Relaxed structures from a DFT study of N on O's site next to a vacancy of O in SnO2 (P42/mnm)

They can include metastable forms and reference structures, such as a clean host or a free molecule. Learned potentials proposed many of the starting structures, and made any amorphous part.

A periodic cell (NO78Sn40, charge +2, net moment 1 μB), relaxed in HSE06:
119
Lattice="9.5091 -4.7546 -6.3757 -4.7546 -9.5091 6.3757 -9.5091 4.7546 -6.3757" pbc="T T T"
O 0.971 -0.838 -11.215
O 1.467 -3.243 -9.57
O -1.458 -1.467 -9.597
Sn 0.002 -0.001 -9.572
O -3.282 1.433 -9.581
O -0.931 -3.852 -7.973
O 3.838 -3.824 -7.97
Sn -2.374 -2.373 -7.971
Sn 2.409 -2.344 -7.972
O -3.827 -0.929 -7.975
O 0.929 -0.91 -7.982
O -5.667 0.921 -7.97
O -3.847 -5.748 -7.947
N -1.54 -6.286 -6.376
O 3.278 -6.203 -6.376
Sn 4.746 -4.763 -6.376
Sn -4.772 -4.741 -6.376
Sn 0.051 -4.699 -6.377
O -3.282 -3.329 -6.376
O 1.475 -3.262 -6.376
O 6.238 -3.336 -6.376
O -6.187 -1.475 -6.376
O -1.445 -1.472 -6.376
Sn -4.75 -0.013 -6.376
Sn -0.008 -0.012 -6.376
O -3.304 1.447 -6.376
O -8.062 1.511 -6.376
O -5.601 -8.552 -4.838
O -0.971 -8.58 -4.803
O 3.812 -8.601 -4.778
Sn 7.054 -7.207 -4.759
Sn -7.141 -7.127 -4.791
Sn 2.377 -7.128 -4.78
O -3.847 -5.748 -4.805
O 0.897 -5.677 -4.779
O 5.653 -5.706 -4.781
O -5.682 -3.851 -4.776
O -0.931 -3.852 -4.78
O 3.838 -3.824 -4.782
Sn -7.13 -2.368 -4.783
Sn -2.374 -2.373 -4.782
Sn 2.409 -2.344 -4.781
O -8.55 -0.878 -4.793
O -3.827 -0.929 -4.778
O 0.929 -0.91 -4.77
O -5.667 0.921 -4.783
Sn -7.097 2.391 -4.792
Sn -2.272 -7.025 -4.598
O -10.916 -1.398 -3.306
O -1.449 -10.938 -3.201
Sn 0.007 -9.5 -3.181
Sn 4.724 -9.536 -3.189
O 6.199 -8.103 -3.152
O -3.279 -8.037 -3.18
O 1.436 -8.034 -3.188
O -6.215 -6.237 -3.194
O 3.293 -6.208 -3.19
Sn -4.785 -4.781 -3.187
Sn 4.754 -4.76 -3.191
Sn -9.502 -4.746 -3.195
Sn 0.05 -4.699 -3.168
O -8.073 -3.28 -3.189
O -3.31 -3.348 -3.224
O 1.467 -3.242 -3.183
O -6.216 -1.454 -3.187
O -1.458 -1.467 -3.156
Sn -4.756 -0.006 -3.186
Sn 0.001 -0.001 -3.181
Sn -9.459 0.056 -3.209
O -3.282 1.433 -3.171
O -1.407 -6.153 -3.071
Sn -11.781 -2.27 -1.779
Sn 2.368 -11.882 -1.585
O 0.919 -10.429 -1.592
O -5.674 -8.597 -1.606
O -0.925 -8.579 -1.594
O 3.827 -8.605 -1.601
Sn -7.145 -7.152 -1.599
Sn 2.38 -7.123 -1.594
O -8.586 -5.664 -1.605
O -3.851 -5.694 -1.598
O 0.959 -5.633 -1.584
O -10.48 -3.826 -1.574
O -5.697 -3.847 -1.599
O -0.912 -3.806 -1.587
Sn -2.455 -2.452 -1.618
Sn -7.132 -2.374 -1.597
Sn 2.412 -2.364 -1.585
O -3.856 -0.952 -1.595
O -8.612 -0.923 -1.598
Sn -2.383 -7.132 -1.546
O 0.971 -0.838 -1.537
O 3.292 -10.957 -0.001
O -1.444 -10.94 -0.001
Sn 0.012 -9.491 -0.001
O -3.314 -8.064 -0.001
O 1.458 -8.038 -0.001
O -10.933 -6.198 -0.001
O -6.234 -6.231 -0.001
O -1.448 -6.194 -0.001
Sn -9.481 -4.761 0
Sn -4.796 -4.784 0
Sn 0.011 -4.734 -0.001
O -3.34 -3.355 0
O -8.081 -3.277 -0.001
O -1.573 -1.546 -0.001
Sn -0.189 -0.193 -0.001
Sn -2.383 -7.132 1.545
O 0.919 -10.429 1.59
O -5.674 -8.597 1.605
O -0.925 -8.579 1.592
Sn -7.145 -7.152 1.598
O -8.586 -5.664 1.604
O -3.851 -5.694 1.597
O -0.912 -3.806 1.586
O -1.45 -10.938 3.199
O -3.279 -8.037 3.178
O -6.215 -6.237 3.193
O -5.601 -8.552 4.837

A periodic cell (NO78Sn40, charge +1), relaxed in HSE06:
119
Lattice="9.5091 -4.7546 -6.3757 -4.7546 -9.5091 6.3757 -9.5091 4.7546 -6.3757" pbc="T T T"
O 0.913 -0.93 -11.134
O -3.301 1.458 -9.559
O 1.447 -3.31 -9.526
O -1.465 -1.511 -9.544
Sn -0.053 -0.057 -9.541
O -3.784 -5.642 -7.981
O 3.849 -3.809 -7.97
Sn -2.422 -2.396 -7.961
Sn 2.444 -2.312 -7.994
O 0.908 -0.953 -7.957
O -3.849 -0.921 -7.968
O -5.691 0.925 -7.977
O 0.846 -5.718 -7.911
O -0.975 -3.919 -7.91
Sn -4.713 -9.473 -6.376
N -3.227 -7.989 -6.376
O 3.272 -6.175 -6.376
Sn -4.766 -4.78 -6.376
Sn 4.764 -4.745 -6.376
Sn 0.179 -4.572 -6.376
O -3.336 -3.309 -6.376
O 6.219 -3.296 -6.376
O 1.565 -3.22 -6.376
O -1.453 -1.51 -6.376
O -6.219 -1.435 -6.376
Sn -4.765 0.018 -6.376
Sn -0.014 -0.017 -6.376
O -8.066 1.448 -6.376
O -3.319 1.469 -6.376
O -5.677 -8.601 -4.759
O 3.841 -8.586 -4.79
O -0.874 -8.525 -4.774
Sn -7.128 -7.14 -4.776
Sn 2.383 -7.144 -4.793
Sn 7.132 -7.134 -4.792
O 0.845 -5.718 -4.841
O 5.677 -5.675 -4.783
O -3.784 -5.642 -4.771
O -0.975 -3.919 -4.842
O -5.676 -3.836 -4.781
O 3.849 -3.809 -4.783
Sn -7.117 -2.365 -4.779
Sn -2.422 -2.396 -4.791
Sn 2.444 -2.312 -4.758
O 0.908 -0.953 -4.795
O -8.603 -0.931 -4.766
O -3.85 -0.921 -4.785
O -5.691 0.925 -4.775
Sn -7.153 2.366 -4.778
Sn -2.529 -7.286 -4.663
O -1.446 -10.933 -3.22
Sn 0.032 -9.491 -3.191
Sn 4.754 -9.505 -3.194
O 6.204 -8.055 -3.195
O 1.474 -8.038 -3.191
O -1.496 -6.252 -3.217
O -6.196 -6.219 -3.184
O 3.281 -6.188 -3.209
Sn -4.755 -4.751 -3.182
Sn -0.026 -4.78 -3.202
Sn -9.477 -4.737 -3.185
Sn 4.753 -4.749 -3.191
O -8.035 -3.284 -3.186
O -3.305 -3.301 -3.181
O 1.447 -3.31 -3.226
O -11.006 -1.498 -3.159
O -1.465 -1.511 -3.208
O -6.228 -1.434 -3.168
Sn -0.053 -0.057 -3.211
Sn -9.535 -0.025 -3.175
Sn -4.756 0.006 -3.186
O -3.301 1.458 -3.193
O -3.356 -8.118 -3.076
Sn -12.038 -2.531 -1.714
Sn 2.381 -11.895 -1.6
O 0.939 -10.423 -1.599
O -5.718 -8.629 -1.58
O -0.905 -8.578 -1.598
O 3.832 -8.591 -1.596
Sn -7.135 -7.133 -1.591
Sn -2.372 -7.136 -1.565
Sn 2.392 -7.12 -1.598
O -8.585 -5.669 -1.589
O -3.824 -5.68 -1.592
O 0.906 -5.686 -1.611
O -0.933 -3.856 -1.608
O -10.383 -3.77 -1.602
O -5.668 -3.832 -1.586
Sn -7.126 -2.39 -1.584
Sn -2.378 -2.379 -1.585
Sn 2.356 -2.389 -1.598
O -3.832 -0.92 -1.593
O 0.913 -0.931 -1.618
O 3.31 -10.984 0
O -1.42 -10.92 -0.001
Sn 0.036 -9.486 0
O -3.305 -8.068 0
O 1.473 -8.035 0
O -10.989 -6.207 0
O -6.2 -6.224 0
O -1.446 -6.21 0
Sn -9.53 -4.759 0
Sn -4.749 -4.766 0
Sn 0.002 -4.756 -0.001
O -8.046 -3.314 0
O -3.295 -3.304 0
O -1.431 -1.454 0
O 0.939 -10.423 1.599
O -5.718 -8.629 1.579
O -0.905 -8.578 1.597
Sn -7.135 -7.133 1.59
Sn -2.372 -7.136 1.564
O -8.585 -5.669 1.588
O -3.824 -5.68 1.592
O -0.933 -3.856 1.607
O -3.356 -8.118 3.076
O -1.446 -10.933 3.219
O -6.196 -6.219 3.183
O -5.677 -8.6 4.759

A periodic cell (NO78Sn40, charge +2, net moment 1 μB), relaxed in DD-r2SCAN (24.3% exact exchange):
119
Lattice="9.4416 -4.7208 -6.343 -4.7208 -9.4416 6.343 -9.4416 4.7208 -6.343" pbc="T T T"
O 0.97 -0.83 -11.157
O 1.456 -3.219 -9.52
O -1.442 -1.452 -9.548
O -3.257 1.422 -9.532
O -3.818 -5.707 -7.905
O -0.924 -3.82 -7.932
O 3.812 -3.792 -7.929
Sn -2.354 -2.354 -7.929
Sn 2.394 -2.327 -7.93
O -3.795 -0.923 -7.933
O 0.926 -0.904 -7.94
O -5.627 0.918 -7.929
N -1.526 -6.239 -6.343
O 3.258 -6.155 -6.343
Sn -4.738 -4.704 -6.343
Sn 0.05 -4.665 -6.343
Sn 4.715 -4.727 -6.343
O -3.258 -3.306 -6.343
O 6.196 -3.314 -6.343
O 1.465 -3.24 -6.343
O -6.139 -1.461 -6.343
O -1.431 -1.458 -6.343
Sn -4.715 -0.011 -6.343
Sn -0.006 -0.01 -6.343
O -3.281 1.436 -6.343
O -8.006 1.501 -6.343
O -5.559 -8.486 -4.813
O -0.964 -8.518 -4.779
O 3.785 -8.536 -4.753
Sn -7.087 -7.075 -4.766
Sn 2.362 -7.075 -4.755
O -3.818 -5.707 -4.781
O 5.617 -5.666 -4.756
O 0.895 -5.636 -4.754
O -5.642 -3.818 -4.751
O -0.924 -3.82 -4.754
O 3.812 -3.792 -4.757
Sn -2.354 -2.354 -4.756
Sn -7.077 -2.35 -4.758
Sn 2.394 -2.327 -4.756
O -8.485 -0.872 -4.768
O -3.795 -0.923 -4.753
O -5.627 0.918 -4.757
Sn -7.045 2.376 -4.766
Sn 7.007 -7.153 -4.735
O 0.926 -0.904 -4.745
Sn -2.256 -6.976 -4.574
O -10.836 -1.386 -3.288
O -1.436 -10.857 -3.183
Sn 4.692 -9.465 -3.172
Sn -4.716 -9.44 -3.178
Sn 0.009 -9.432 -3.164
O -3.257 -7.981 -3.161
O 1.425 -7.977 -3.172
O -6.166 -6.189 -3.177
O 3.273 -6.16 -3.173
Sn -9.433 -4.711 -3.178
Sn -4.749 -4.744 -3.17
Sn 0.051 -4.665 -3.151
Sn 4.722 -4.725 -3.174
O -8.017 -3.256 -3.171
O -3.286 -3.324 -3.207
O 1.456 -3.219 -3.165
O -6.168 -1.44 -3.17
Sn -4.72 -0.004 -3.169
Sn -9.391 0.056 -3.192
O -3.257 1.422 -3.154
O 6.156 -8.045 -3.135
O -1.394 -6.107 -3.055
O -1.442 -1.452 -3.138
Sn -11.698 -2.255 -1.768
Sn 2.355 -11.796 -1.577
O 0.917 -10.356 -1.583
O -5.634 -8.533 -1.597
O -0.918 -8.515 -1.585
O 3.8 -8.539 -1.592
Sn -7.092 -7.099 -1.591
Sn 2.364 -7.07 -1.585
O -3.82 -5.653 -1.589
O -8.52 -5.625 -1.596
O 0.956 -5.593 -1.575
O -10.406 -3.797 -1.564
O -5.656 -3.815 -1.59
O -0.906 -3.776 -1.578
Sn -7.08 -2.354 -1.588
Sn -2.434 -2.432 -1.608
Sn 2.397 -2.345 -1.576
O -8.547 -0.916 -1.589
O -3.825 -0.945 -1.587
Sn -2.364 -7.079 -1.538
O 0.97 -0.83 -1.528
O -1.43 -10.859 0
O 3.271 -10.873 0
Sn 0.014 -9.423 0
O -3.291 -8.006 0
O 1.447 -7.982 0
O -10.85 -6.153 0
O -6.186 -6.184 0
O -1.433 -6.146 0
Sn -9.411 -4.727 0
Sn -4.76 -4.749 0
Sn 0.013 -4.698 0
O -8.024 -3.253 0
O -3.316 -3.33 0
O -1.557 -1.53 0
Sn -0.18 -0.185 0
Sn -2.364 -7.079 1.538
O 0.917 -10.356 1.583
O -5.634 -8.533 1.597
O -0.918 -8.515 1.585
Sn -7.092 -7.099 1.591
O -3.82 -5.653 1.59
O -8.52 -5.625 1.597
O -0.906 -3.776 1.579
O -1.436 -10.857 3.183
Sn -4.716 -9.44 3.178
O -3.257 -7.981 3.161
O -6.166 -6.189 3.177
O -5.559 -8.486 4.813

A periodic cell (NO78Sn40, charge +1), relaxed in DD-r2SCAN (24.3% exact exchange):
119
Lattice="9.4416 -4.7208 -6.343 -4.7208 -9.4416 6.343 -9.4416 4.7208 -6.343" pbc="T T T"
O 0.906 -0.928 -11.076
O 1.433 -3.29 -9.475
O -1.453 -1.5 -9.494
Sn -0.053 -0.056 -9.491
O -3.281 1.445 -9.51
Sn 2.424 -2.298 -7.952
O 0.838 -5.682 -7.87
O -3.754 -5.602 -7.94
O -0.973 -3.892 -7.869
O 3.819 -3.781 -7.928
Sn -2.405 -2.38 -7.92
O -3.821 -0.917 -7.926
O 0.903 -0.948 -7.916
O -5.654 0.919 -7.936
Sn -4.681 -9.408 -6.343
N -3.206 -7.934 -6.343
O 3.248 -6.13 -6.343
Sn -4.733 -4.746 -6.343
Sn 4.728 -4.712 -6.343
Sn 0.171 -4.546 -6.343
O -3.317 -3.286 -6.343
O 6.171 -3.276 -6.343
O 1.549 -3.201 -6.343
O -1.441 -1.499 -6.343
O -6.174 -1.424 -6.343
Sn -4.732 0.017 -6.343
Sn -0.015 -0.018 -6.343
O -8.011 1.435 -6.343
O -3.298 1.456 -6.343
O 3.81 -8.524 -4.765
Sn -7.079 -7.091 -4.751
Sn 2.363 -7.094 -4.768
Sn 7.08 -7.084 -4.767
O 0.838 -5.682 -4.816
O 5.637 -5.638 -4.758
O -0.973 -3.892 -4.817
O -5.639 -3.808 -4.756
O 3.819 -3.781 -4.757
Sn -2.405 -2.38 -4.766
Sn -7.067 -2.349 -4.753
O -3.821 -0.917 -4.759
O 0.902 -0.948 -4.77
O -5.654 0.919 -4.75
Sn -7.103 2.348 -4.753
O -5.641 -8.54 -4.734
O -0.869 -8.461 -4.749
O -3.754 -5.602 -4.746
Sn 2.424 -2.298 -4.734
O -8.541 -0.927 -4.741
Sn -2.509 -7.232 -4.639
O -1.436 -10.854 -3.203
Sn 0.03 -9.426 -3.174
Sn 4.719 -9.438 -3.178
O 1.461 -7.985 -3.173
O 6.157 -8 -3.179
O -6.151 -6.174 -3.168
O -1.484 -6.205 -3.198
O 3.257 -6.143 -3.192
Sn -9.411 -4.705 -3.169
Sn -4.722 -4.717 -3.165
Sn -0.027 -4.747 -3.183
Sn 4.718 -4.716 -3.174
O -7.981 -3.264 -3.17
O -3.284 -3.279 -3.163
O 1.433 -3.29 -3.21
O -1.453 -1.5 -3.192
O -6.185 -1.422 -3.151
Sn -0.053 -0.056 -3.194
Sn -9.469 -0.026 -3.159
Sn -4.723 0.005 -3.169
O -3.281 1.445 -3.176
O -3.334 -8.061 -3.061
O -10.925 -1.485 -3.145
Sn -11.951 -2.511 -1.703
Sn 2.363 -11.812 -1.591
O 0.933 -10.352 -1.59
O -5.68 -8.566 -1.571
O -0.901 -8.516 -1.589
O 3.803 -8.529 -1.587
Sn -7.085 -7.083 -1.582
Sn -2.357 -7.086 -1.556
Sn 2.374 -7.07 -1.589
O -8.523 -5.631 -1.58
O -3.796 -5.642 -1.583
O 0.901 -5.648 -1.601
O -5.631 -3.803 -1.578
O -0.929 -3.827 -1.599
O -10.31 -3.74 -1.594
Sn -7.079 -2.374 -1.575
Sn -2.361 -2.363 -1.576
Sn 2.338 -2.373 -1.59
O -3.804 -0.917 -1.584
O 0.906 -0.928 -1.609
O 3.288 -10.906 0
O -1.41 -10.843 0
Sn 0.034 -9.42 0
O -3.285 -8.014 0
O 1.46 -7.981 0
O -10.91 -6.161 0
O -6.155 -6.178 0
O -1.435 -6.165 0
Sn -9.462 -4.726 0
Sn -4.716 -4.732 0
Sn 0.001 -4.724 0
O -7.991 -3.295 0
O -3.275 -3.282 0
O -1.42 -1.442 0
O 0.933 -10.352 1.591
O -5.68 -8.566 1.572
O -0.901 -8.516 1.589
Sn -7.085 -7.083 1.583
Sn -2.357 -7.086 1.557
O -8.523 -5.631 1.581
O -3.796 -5.642 1.584
O -0.929 -3.827 1.599
O -3.334 -8.062 3.061
O -1.436 -10.854 3.204
O -6.151 -6.174 3.168
O -5.641 -8.54 4.734

A periodic cell (NO78Sn40, charge +2, net moment 1 μB), relaxed in r2SCAN:
119
Lattice="9.5192 -4.7596 -6.4013 -4.7596 -9.5192 6.4013 -9.5192 4.7596 -6.4013" pbc="T T T"
O 0.981 -0.835 -11.258
O 1.466 -3.245 -9.608
O -1.455 -1.465 -9.636
O -3.282 1.434 -9.62
O -3.852 -5.752 -7.977
O -0.933 -3.854 -8.005
O 3.843 -3.825 -8.002
Sn -2.374 -2.373 -8.002
Sn 2.412 -2.347 -8.003
O -3.827 -0.929 -8.006
O 0.933 -0.91 -8.013
O -5.672 0.924 -8.002
N -1.536 -6.288 -6.401
O 3.284 -6.206 -6.401
Sn 4.753 -4.766 -6.401
Sn -4.777 -4.741 -6.401
Sn 0.048 -4.706 -6.401
O -3.284 -3.33 -6.401
O 1.476 -3.267 -6.401
O 6.248 -3.34 -6.401
O -6.19 -1.474 -6.401
O -1.443 -1.47 -6.401
Sn -4.753 -0.011 -6.401
Sn -0.005 -0.009 -6.401
O -3.307 1.449 -6.401
O -8.072 1.513 -6.401
O -5.602 -8.552 -4.856
O -0.971 -8.592 -4.823
O 3.818 -8.607 -4.797
Sn 7.067 -7.21 -4.779
Sn -7.146 -7.132 -4.81
Sn 2.381 -7.134 -4.799
O -3.852 -5.752 -4.825
O 0.9 -5.684 -4.797
O 5.663 -5.711 -4.8
O -0.933 -3.854 -4.798
O -5.687 -3.85 -4.794
O 3.843 -3.825 -4.801
Sn -7.136 -2.369 -4.801
Sn -2.374 -2.373 -4.8
Sn 2.412 -2.347 -4.8
O -8.557 -0.879 -4.812
O -3.827 -0.929 -4.796
O 0.933 -0.91 -4.789
O -5.672 0.924 -4.801
Sn -7.103 2.394 -4.81
Sn -2.278 -7.036 -4.623
O -10.927 -1.4 -3.314
O -1.449 -10.948 -3.212
Sn -4.755 -9.517 -3.208
Sn 0.008 -9.509 -3.193
Sn 4.732 -9.542 -3.202
O 6.208 -8.109 -3.165
O -3.283 -8.046 -3.189
O 1.438 -8.042 -3.201
O -6.218 -6.24 -3.206
O 3.299 -6.212 -3.202
Sn -4.787 -4.782 -3.199
Sn 4.761 -4.764 -3.203
Sn -9.511 -4.75 -3.208
Sn 0.049 -4.705 -3.18
O -8.082 -3.282 -3.2
O -3.311 -3.349 -3.236
O 1.466 -3.245 -3.195
O -6.22 -1.452 -3.199
O -1.455 -1.465 -3.167
Sn -4.758 -0.004 -3.198
Sn -9.47 0.054 -3.221
O -3.283 1.434 -3.183
O -1.408 -6.16 -3.087
Sn -11.797 -2.277 -1.778
Sn 2.373 -11.891 -1.591
O 0.922 -10.44 -1.597
O -5.679 -8.603 -1.611
O -0.925 -8.586 -1.599
O 3.832 -8.609 -1.608
Sn -7.149 -7.157 -1.605
Sn -2.382 -7.137 -1.553
Sn 2.383 -7.128 -1.6
O -8.591 -5.671 -1.612
O -3.852 -5.698 -1.603
O 0.963 -5.638 -1.589
O -10.49 -3.832 -1.578
O -5.701 -3.847 -1.604
O -0.912 -3.808 -1.593
Sn -2.452 -2.45 -1.622
Sn -7.138 -2.375 -1.603
Sn 2.417 -2.366 -1.591
O -3.856 -0.951 -1.601
O -8.619 -0.925 -1.604
O 0.981 -0.835 -1.544
O -1.443 -10.95 0
O 3.295 -10.961 0
Sn 0.013 -9.501 0
O -3.316 -8.07 0
O 1.46 -8.047 0
O -10.938 -6.207 0
O -6.238 -6.234 0
O -1.446 -6.198 0
Sn -9.487 -4.767 0
Sn -4.797 -4.787 0
Sn 0.013 -4.737 0
O -3.341 -3.355 0
O -8.088 -3.28 0
O -1.567 -1.54 0
Sn -0.177 -0.182 0
O 0.922 -10.44 1.598
O -5.679 -8.603 1.611
O -0.925 -8.586 1.599
Sn -7.149 -7.157 1.605
Sn -2.383 -7.136 1.553
O -8.591 -5.671 1.612
O -3.852 -5.698 1.604
O -0.912 -3.808 1.593
O -1.449 -10.948 3.212
Sn -4.755 -9.517 3.208
O -3.283 -8.046 3.189
O -6.218 -6.24 3.206
O -5.602 -8.552 4.856

A periodic cell (NO78Sn40, charge +1), relaxed in r2SCAN:
119
Lattice="9.5192 -4.7596 -6.4013 -4.7596 -9.5192 6.4013 -9.5192 4.7596 -6.4013" pbc="T T T"
O 0.913 -0.934 -11.179
O 1.445 -3.316 -9.563
O -1.464 -1.513 -9.581
Sn -0.052 -0.055 -9.579
O -3.307 1.458 -9.597
O -3.785 -5.646 -8.012
O 3.85 -3.813 -8.001
Sn -2.425 -2.398 -7.993
Sn 2.442 -2.318 -8.024
O 0.909 -0.955 -7.989
O -3.854 -0.923 -7.999
O -5.7 0.926 -8.009
O 0.843 -5.731 -7.944
O -0.984 -3.925 -7.943
Sn -4.721 -9.486 -6.401
N -3.232 -8 -6.401
O 3.274 -6.181 -6.401
Sn -4.773 -4.784 -6.401
Sn 4.767 -4.751 -6.401
Sn 0.168 -4.587 -6.401
O -3.345 -3.309 -6.401
O 6.223 -3.302 -6.401
O 1.561 -3.23 -6.401
O -1.453 -1.512 -6.401
O -6.225 -1.436 -6.401
Sn -4.772 0.018 -6.401
Sn -0.015 -0.018 -6.401
O -8.076 1.447 -6.401
O -3.324 1.469 -6.401
O 0.843 -5.731 -4.858
O -0.984 -3.925 -4.859
O -5.686 -8.611 -4.778
O 3.844 -8.595 -4.809
O -0.874 -8.532 -4.793
Sn 2.383 -7.154 -4.812
Sn -7.137 -7.149 -4.795
Sn 7.139 -7.142 -4.81
O 5.683 -5.683 -4.802
O -3.785 -5.645 -4.79
O -5.685 -3.84 -4.799
O 3.85 -3.813 -4.801
Sn -7.126 -2.368 -4.797
Sn -2.425 -2.398 -4.81
Sn 2.442 -2.318 -4.778
O 0.909 -0.955 -4.814
O -8.612 -0.934 -4.785
O -3.854 -0.923 -4.803
O -5.699 0.926 -4.794
Sn -7.162 2.367 -4.797
Sn -2.526 -7.287 -4.686
O -1.45 -10.945 -3.232
Sn 0.03 -9.504 -3.203
Sn 4.759 -9.516 -3.207
O 1.474 -8.05 -3.202
O 6.209 -8.064 -3.208
O -1.496 -6.256 -3.225
O -6.202 -6.226 -3.197
O 3.283 -6.194 -3.221
Sn -4.761 -4.756 -3.194
Sn -0.027 -4.786 -3.212
Sn 4.757 -4.754 -3.203
Sn -9.489 -4.744 -3.198
O -8.045 -3.291 -3.199
O -3.31 -3.304 -3.193
O 1.445 -3.316 -3.239
O -11.015 -1.497 -3.176
O -1.464 -1.513 -3.221
O -6.237 -1.434 -3.18
Sn -0.052 -0.055 -3.223
Sn -9.546 -0.026 -3.189
Sn -4.763 0.005 -3.198
O -3.307 1.458 -3.205
O -3.358 -8.125 -3.093
Sn -12.045 -2.527 -1.715
Sn 2.382 -11.908 -1.606
O 0.939 -10.437 -1.605
O -5.726 -8.637 -1.586
O -0.909 -8.588 -1.603
O 3.834 -8.6 -1.602
Sn -7.143 -7.141 -1.597
Sn -2.376 -7.145 -1.571
Sn 2.393 -7.128 -1.604
O -8.594 -5.678 -1.595
O -3.828 -5.688 -1.598
O 0.907 -5.694 -1.615
O -0.936 -3.859 -1.613
O -10.392 -3.772 -1.608
O -5.675 -3.835 -1.592
Sn -7.136 -2.394 -1.589
Sn -2.381 -2.382 -1.591
Sn 2.357 -2.393 -1.604
O -3.836 -0.923 -1.599
O 0.913 -0.934 -1.623
O 3.314 -10.996 0
O -1.424 -10.934 0
Sn 0.034 -9.498 0
O -3.311 -8.079 0
O 1.472 -8.046 0
O -11.001 -6.213 0
O -6.206 -6.23 0
O -1.448 -6.217 0
Sn -9.54 -4.766 0
Sn -4.754 -4.772 0
Sn 0.001 -4.763 0
O -8.053 -3.324 0
O -3.301 -3.308 0
O -1.433 -1.455 0
O 0.939 -10.437 1.605
O -5.726 -8.637 1.587
O -0.909 -8.588 1.603
Sn -7.143 -7.141 1.597
Sn -2.376 -7.146 1.571
O -8.594 -5.678 1.596
O -3.828 -5.688 1.599
O -0.936 -3.859 1.613
O -3.358 -8.125 3.093
O -1.449 -10.945 3.233
O -6.202 -6.226 3.197
O -5.686 -8.61 4.779
